Relaxed structures: Fm-3m LaS(100) on R-3m Ba3Nb2O8(01-12)

6 cells of LaS(100) on 2 of Ba3Nb2O8(01-12), with [011] along [01-1-1]; the film is strained by −3.5% and −4.6% in the plane and +1.1% along its normal. The learned potential PET-MAD placed the film on the substrate, for up to three pairs of terminations. DFT then relaxed up to 6 Å on each side of the interface, with the rest of the substrate held and the rest of the film rigid, and the same atoms of each slab alone.

The interface (24 Ba, 24 La, 16 Nb, 64 O and 24 S atoms), relaxed in r2SCAN+rVV10:
152
Lattice="0 7.9162 0 -12.0121 0 0 0 0 43.2" pbc="T T F"
O -6.554 5.894 6.535
O -0.548 5.894 6.535
Ba -8.877 4.947 7.111
Ba -2.871 4.947 7.111
O -6.55 0.85 7.502
O -0.544 0.85 7.502
Nb -6.055 7.051 7.868
Nb -0.049 7.051 7.868
O -10.221 6.821 8.336
O -4.215 6.821 8.336
O -10.353 3.398 8.7
O -4.347 3.398 8.7
O -7.542 3.591 8.832
O -1.536 3.591 8.832
Ba -8.752 1.135 8.978
Ba -2.746 1.135 8.978
O -7.221 6.671 9.279
O -1.215 6.671 9.279
Nb -11.928 3.256 9.684
Nb -5.923 3.256 9.684
O -6.07 1.651 10.582
O -0.064 1.651 10.582
Ba -8.991 5.156 10.726
Ba -2.985 5.156 10.726
O -11.775 4.549 10.999
O -5.769 4.549 10.999
O -9.079 7.822 11.336
O -3.073 7.822 11.336
Ba -6.01 7.215 11.691
Ba -0.004 7.215 11.691
O -8.968 2.883 11.891
O -2.962 2.883 11.891
Nb -9.009 1.216 12.656
Nb -3.003 1.216 12.656
O -10.517 5.683 13.369
O -7.501 5.683 13.369
O -4.511 5.683 13.369
O -1.495 5.683 13.369
Ba -6.006 3.359 13.541
Ba 0 3.359 13.541
O -10.517 1.036 13.713
O -7.501 1.036 13.713
O -4.511 1.036 13.713
O -1.495 1.036 13.713
Nb -9.009 5.503 14.425
Nb -3.003 5.503 14.425
O -9.009 3.849 15.231
O -3.003 3.849 15.231
Ba -6.006 7.45 15.405
Ba 0 7.45 15.405
O -9.009 6.827 15.717
O -3.003 6.827 15.717
O -6.006 2.17 16.041
O 0 2.17 16.041
Ba -9.009 1.547 16.352
Ba -3.003 1.547 16.352
O -6.006 5.148 16.527
O 0 5.148 16.527
Nb -6.006 3.494 17.332
Nb 0 3.494 17.332
O -10.504 0.045 18.044
O -7.514 0.045 18.044
O -4.498 0.045 18.044
O -1.508 0.045 18.044
Ba -9.009 5.638 18.217
Ba -3.003 5.638 18.217
O -10.504 3.314 18.389
O -7.514 3.314 18.389
O -4.498 3.314 18.389
O -1.508 3.314 18.389
Nb -6.006 7.781 19.101
Nb 0 7.781 19.101
O 0 6.087 19.79
O -6.006 6.121 19.882
Ba -9.046 1.794 20.142
Ba -2.967 1.795 20.142
O 0 1.143 20.438
O -6.007 1.203 20.413
O -8.877 4.446 20.722
O -3.134 4.446 20.721
Ba -6.006 3.846 21.036
Ba 0 3.863 21.013
O -8.725 7.402 21.286
O -3.286 7.402 21.282
Nb -8.937 5.735 22.053
Nb -3.075 5.736 22.051
O -10.414 2.284 22.63
O -1.596 2.285 22.63
Ba -6.007 7.838 22.73
O -10.606 5.598 22.825
O -1.406 5.599 22.824
Ba 0.001 7.907 22.95
O -7.411 5.439 23.064
O -4.601 5.44 23.061
O -7.5 2.101 23.293
O -4.511 2.101 23.286
Nb -9.225 1.987 24.021
Nb -2.789 1.986 24.019
Ba -0.002 4.205 24.523
O -9.808 0.34 24.683
O -2.207 0.34 24.681
Ba -6.002 3.987 24.678
O -9.587 3.398 25.143
O -2.431 3.398 25.142
La -9.968 7.641 27.103
La -2.05 7.641 27.102
S -7.935 1.683 27.329
S -4.085 1.683 27.327
S -0.003 1.708 27.316
S -7.943 5.627 27.261
S -4.076 5.627 27.26
S -0.003 5.641 27.275
La -9.929 3.659 27.586
La -2.09 3.659 27.585
La -6.009 7.603 27.685
La -6.01 3.654 27.947
S -10.011 7.626 30.201
S -2.007 7.626 30.201
La -8.005 1.697 30.434
La -4.014 1.697 30.433
La -0.003 1.681 30.44
La -8.001 5.632 30.403
La -4.017 5.632 30.402
La -0.003 5.647 30.379
S -10.027 3.666 30.496
S -1.991 3.666 30.496
S -6.009 7.623 30.475
S -6.009 3.668 30.646
S -8.012 1.686 33.373
S -4.008 1.686 33.373
S -0.004 1.686 33.373
La -10.013 3.664 33.377
La -6.009 3.664 33.377
La -2.005 3.664 33.377
S -8.012 5.644 33.373
S -4.008 5.644 33.373
S -0.004 5.644 33.373
La -10.013 7.622 33.377
La -6.009 7.622 33.377
La -2.005 7.622 33.377
La -8.011 1.687 36.218
La -4.007 1.687 36.218
La -0.003 1.687 36.218
La -8.011 5.645 36.218
La -4.007 5.645 36.218
La -0.003 5.645 36.218
S -10.013 3.667 36.499
S -6.009 3.667 36.499
S -2.005 3.667 36.499
S -10.013 7.625 36.499
S -6.009 7.625 36.499
S -2.005 7.625 36.499

The strained slab of Fm-3m LaS(100) alone (24 La and 24 S atoms), relaxed in r2SCAN+rVV10:
48
Lattice="0 7.9162 0 -12.0121 0 0 0 0 22.4" pbc="T T F"
S -8.009 1.637 6.623
S -4.005 1.637 6.623
S -0.001 1.637 6.623
S -8.009 5.595 6.623
S -4.005 5.595 6.623
S -0.001 5.595 6.623
La -10.011 3.616 6.931
La -6.007 3.616 6.931
La -2.003 3.616 6.931
La -10.011 7.574 6.931
La -6.007 7.574 6.931
La -2.003 7.574 6.931
La -8.009 1.635 9.715
La -4.005 1.635 9.715
La -0.001 1.635 9.715
La -8.009 5.593 9.715
La -4.005 5.593 9.715
La -0.001 5.593 9.715
S -10.011 3.614 9.762
S -6.006 3.614 9.762
S -2.002 3.614 9.762
S -10.011 7.572 9.762
S -6.006 7.572 9.762
S -2.002 7.572 9.762
S -8.008 1.633 12.668
S -4.004 1.633 12.668
S 0 1.633 12.668
La -10.009 3.611 12.672
La -6.005 3.611 12.672
La -2.001 3.611 12.672
S -8.008 5.591 12.668
S -4.004 5.591 12.668
S 0 5.591 12.668
La -10.009 7.569 12.672
La -6.005 7.569 12.672
La -2.001 7.569 12.672
La -8.008 1.635 15.513
La -4.004 1.635 15.513
La 0 1.635 15.513
La -8.008 5.593 15.513
La -4.004 5.593 15.513
La 0 5.593 15.513
S -10.009 3.614 15.794
S -6.005 3.614 15.794
S -2.001 3.614 15.794
S -10.009 7.572 15.794
S -6.005 7.572 15.794
S -2.001 7.572 15.794
